Relaxed structures from a DFT study of Mg on Hf's site next to a vacancy of O in HfO2 (P21/c)

They can include metastable forms and reference structures, such as a clean host or a free molecule. Learned potentials proposed many of the starting structures, and made any amorphous part.

A periodic cell (Hf47MgO95, charge -1, net moment 1 μB), relaxed in r2SCAN:
143
Lattice="-4.2421 10.3633 -5.2226 4.2421 10.3633 5.2226 11.0983 -5.1817 -5.2226" pbc="T T T"
Hf 7.808 2.4 -8.852
Hf 7.753 7.546 -8.928
O 6.165 6.457 -7.95
O 6.655 3.954 -7.698
O 6.673 9.121 -7.724
O 8.443 1.768 -6.973
O 3.371 6.916 -7.019
O 8.506 6.851 -7.03
Hf 5.085 8.014 -6.761
Hf 5.097 2.803 -6.745
Hf -0.014 7.991 -6.746
Hf 7.338 0.254 -6.317
Hf 2.198 5.402 -6.306
Hf 7.249 5.434 -6.302
Hf 2.187 10.589 -6.309
Hf 7.316 10.588 -6.314
O 9.046 -0.859 -6.043
O 3.924 4.32 -6.034
O -1.21 9.463 -6.003
O 3.923 9.519 -6.045
O 9.025 9.488 -6.026
O 10.847 -3.86 -5.334
O 5.736 1.343 -5.329
O 10.891 1.295 -5.308
O 0.625 6.517 -5.343
O 5.734 6.53 -5.337
O 10.829 6.523 -5.331
O 0.631 11.705 -5.332
O 5.739 11.705 -5.336
O 10.852 11.69 -5.34
O 6.237 3.858 -5.107
O 1.118 9.026 -5.132
O 6.232 9.031 -5.112
O 8.036 0.84 -4.384
O 2.938 6.043 -4.413
O 8.055 6.034 -4.439
O 2.938 11.226 -4.41
O 8.049 11.232 -4.41
O -2.163 11.255 -4.431
Hf 9.795 -0.193 -4.155
Hf 4.642 4.962 -4.126
Hf 9.79 4.988 -4.102
Hf -0.457 10.11 -4.091
Hf 4.659 10.142 -4.135
Hf 9.786 10.163 -4.132
Hf 9.778 15.321 -4.133
Hf 6.882 2.375 -3.705
Hf 11.952 2.382 -3.744
Hf 1.743 7.57 -3.68
Hf 6.885 7.56 -3.698
Hf 11.999 7.558 -3.704
Hf 1.754 12.726 -3.69
Hf 6.871 12.738 -3.693
O 8.605 3.46 -3.459
O 8.607 -1.731 -3.434
O 3.481 3.451 -3.419
O 3.512 8.621 -3.435
O 8.605 8.639 -3.424
O -1.64 13.83 -3.404
O 3.48 13.815 -3.424
O 8.593 13.82 -3.419
O -1.671 8.738 -3.316
O 5.305 1.254 -2.724
O 10.404 1.271 -2.721
O 0.236 6.394 -2.74
O 5.318 6.433 -2.727
O 10.421 6.446 -2.718
O 0.17 11.623 -2.716
O 5.299 11.614 -2.722
O 10.397 11.636 -2.727
O 5.308 16.801 -2.729
O 5.798 -1.253 -2.503
O 0.688 3.899 -2.49
O 5.792 3.922 -2.494
O 10.91 3.928 -2.486
O 0.766 9.116 -2.547
O 5.811 9.105 -2.497
O 10.914 9.122 -2.5
O 0.68 14.289 -2.49
O 5.787 14.286 -2.493
O 2.51 1.701 -1.811
O 7.609 1.746 -1.797
O 12.72 1.722 -1.818
O 2.529 6.895 -1.802
O 7.628 6.903 -1.809
O 12.726 6.91 -1.795
O 2.484 12.074 -1.795
O 7.608 12.093 -1.795
O 2.509 17.263 -1.809
Mg -0.832 7.82 -1.604
Hf -0.884 2.805 -1.517
Hf 4.22 2.805 -1.514
Hf 9.34 2.806 -1.525
Hf 4.224 7.99 -1.526
Hf 9.347 8.004 -1.521
Hf -0.887 13.173 -1.517
Hf 4.2 13.165 -1.52
Hf 1.329 0.204 -1.077
Hf 1.314 5.416 -1.089
Hf 6.442 5.398 -1.089
Hf 11.558 5.4 -1.08
Hf 1.274 10.524 -1.104
Hf 6.434 10.582 -1.084
Hf 1.327 15.773 -1.08
O 3.046 4.302 -0.799
O 8.17 4.324 -0.819
O 13.272 4.309 -0.806
O 3.037 9.488 -0.81
O 8.158 9.5 -0.813
O 3.045 14.68 -0.809
O 4.879 6.518 -0.115
O 9.984 6.515 -0.115
O 4.859 11.698 -0.11
O 0.255 3.821 0.11
O 10.472 3.847 0.119
O 5.367 3.85 0.119
O 5.356 9.032 0.115
O 10.462 9.021 0.116
O 0.135 9.064 0.095
O 0.252 14.212 0.115
O 5.362 14.208 0.116
O 0.242 19.39 0.128
O 12.293 6.042 0.815
O 2.095 6.071 0.807
O 7.187 6.052 0.808
O 2.045 11.215 0.816
O 7.18 11.229 0.806
O 2.086 16.434 0.819
Hf 3.783 4.964 1.088
Hf 8.902 4.964 1.091
Hf 3.767 10.14 1.088
Hf 8.907 10.148 1.086
Hf 3.804 15.33 1.1
Hf 6.002 7.557 1.524
Hf 11.123 7.561 1.519
Hf 5.996 12.728 1.528
O 2.594 8.638 1.794
O 7.721 8.649 1.805
O 2.619 13.816 1.798
O 4.437 6.437 2.497
O 4.427 11.607 2.501
O 4.914 9.096 2.728
Hf 3.344 7.978 3.701

A periodic cell (Hf47MgO95, charge -2), relaxed in r2SCAN:
143
Lattice="-4.2421 10.3633 -5.2226 4.2421 10.3633 5.2226 11.0983 -5.1817 -5.2226" pbc="T T T"
Hf 7.741 7.525 -8.885
O 6.1 6.505 -8.02
O 6.641 3.914 -7.701
O 6.666 9.125 -7.718
O 8.493 1.719 -7.02
O 3.357 6.921 -7.015
O 8.471 6.946 -7.036
Hf 5.125 2.85 -6.715
Hf 5.142 7.924 -6.734
Hf -0.019 7.986 -6.745
Hf 7.321 0.221 -6.313
Hf 2.206 5.405 -6.301
Mg 7.398 5.392 -6.299
Hf 2.216 10.569 -6.305
Hf 7.305 10.583 -6.311
O 9.036 -0.872 -6.035
O 3.929 4.336 -6.048
O 9.082 4.303 -6.022
O -1.188 9.5 -6.042
O 3.933 9.489 -6.034
O 9.046 9.533 -6.042
O 10.862 -3.855 -5.357
O 10.851 1.34 -5.329
O 5.769 1.363 -5.338
O 0.603 6.517 -5.34
O 5.704 6.493 -5.304
O 10.865 6.522 -5.335
O 0.63 11.699 -5.34
O 5.733 11.697 -5.338
O 10.844 11.717 -5.326
O 1.119 9.019 -5.11
O 6.25 9.019 -5.115
O 8.045 0.855 -4.408
O 2.911 6.03 -4.414
O 8.057 6.046 -4.353
O -2.169 11.221 -4.42
O 2.932 11.209 -4.395
O 8.044 11.23 -4.401
Hf 4.709 4.954 -4.167
Hf 9.721 4.96 -4.169
Hf 9.768 -0.225 -4.124
Hf -0.454 10.14 -4.134
Hf 4.668 10.133 -4.142
Hf 9.773 10.147 -4.128
Hf 9.78 15.342 -4.093
Hf 6.837 2.376 -3.72
Hf 11.982 2.383 -3.699
Hf 1.765 7.538 -3.697
Hf 6.882 7.511 -3.731
Hf 11.981 7.551 -3.702
Hf 1.755 12.736 -3.701
Hf 6.885 12.746 -3.69
Hf 11.965 12.766 -3.669
O 8.583 -1.714 -3.418
O 8.58 3.431 -3.431
O 3.475 3.463 -3.418
O -1.62 8.626 -3.432
O 3.49 8.623 -3.427
O 8.604 8.64 -3.427
O -1.623 13.823 -3.442
O 3.485 13.813 -3.437
O 8.564 13.853 -3.425
O 5.293 1.254 -2.731
O 10.41 1.261 -2.723
O 0.203 6.419 -2.727
O 5.31 6.44 -2.698
O 10.424 6.443 -2.72
O 0.192 11.615 -2.729
O 5.297 11.626 -2.728
O 10.417 11.602 -2.716
O 5.297 16.805 -2.726
O 5.787 -1.252 -2.497
O 0.683 3.918 -2.493
O 5.814 3.938 -2.535
O 10.898 3.923 -2.499
O 0.689 9.109 -2.501
O 5.792 9.122 -2.5
O 10.92 9.101 -2.494
O 0.687 14.291 -2.509
O 5.783 14.297 -2.496
O 2.506 1.731 -1.797
O 7.59 1.742 -1.774
O 12.719 1.742 -1.791
O 2.502 6.913 -1.789
O 7.604 6.935 -1.772
O 12.735 6.902 -1.802
O 2.498 12.096 -1.8
O 7.606 12.11 -1.787
O 2.493 17.273 -1.797
Hf -0.884 2.804 -1.517
Hf 4.226 2.816 -1.54
Hf 9.322 2.807 -1.532
Hf -0.9 8.019 -1.507
Hf 4.235 7.99 -1.53
Hf 9.338 7.989 -1.532
Hf -0.946 13.147 -1.536
Hf 4.22 13.173 -1.527
Hf 1.326 0.22 -1.088
Hf 1.319 5.399 -1.081
Hf 6.439 5.411 -1.094
Hf 11.55 5.398 -1.092
Hf 1.321 10.578 -1.085
Hf 6.446 10.593 -1.101
Hf 1.307 15.759 -1.079
O 3.052 4.324 -0.815
O 8.164 4.335 -0.824
O 13.275 4.325 -0.81
O 3.063 9.51 -0.821
O 8.176 9.522 -0.821
O 3.041 14.686 -0.819
O 4.866 6.522 -0.102
O 9.971 6.518 -0.115
O 4.872 11.701 -0.12
O 0.243 3.846 0.117
O 5.365 3.847 0.095
O 10.462 3.846 0.111
O 0.3 9.028 0.117
O 5.367 9.028 0.115
O 10.469 9.03 0.113
O 0.244 14.218 0.122
O 5.349 14.21 0.112
O 0.248 19.405 0.12
O 2.065 6.048 0.819
O 7.17 6.039 0.82
O 12.276 6.049 0.807
O 2.079 11.234 0.81
O 7.177 11.225 0.816
O 2.05 16.409 0.819
Hf 3.788 4.961 1.09
Hf 8.903 4.968 1.086
Hf 3.792 10.147 1.082
Hf 8.899 10.145 1.085
Hf 3.773 15.334 1.089
Hf 5.997 7.552 1.528
Hf 11.127 7.56 1.527
Hf 6.01 12.747 1.522
O 2.621 8.638 1.799
O 7.727 8.633 1.79
O 2.615 13.814 1.799
O 4.423 6.438 2.506
O 4.441 11.617 2.489
O 4.927 9.106 2.727
Hf 3.344 8.002 3.711
